Relaxed crystal structures

Nd2Co2SiC (Immm), relaxed in r2SCAN:
{"group": "Immm", "cell": {"a": 3.895, "b": 6.057, "c": 9.023}, "sites": [["Nd", "4i", 0, 0, 0.3091], ["Co", "4g", 0, 0.2069, 0], ["Si", "2b", 0, 0.5, 0.5], ["C", "2d", 0.5, 0, 0.5]]}
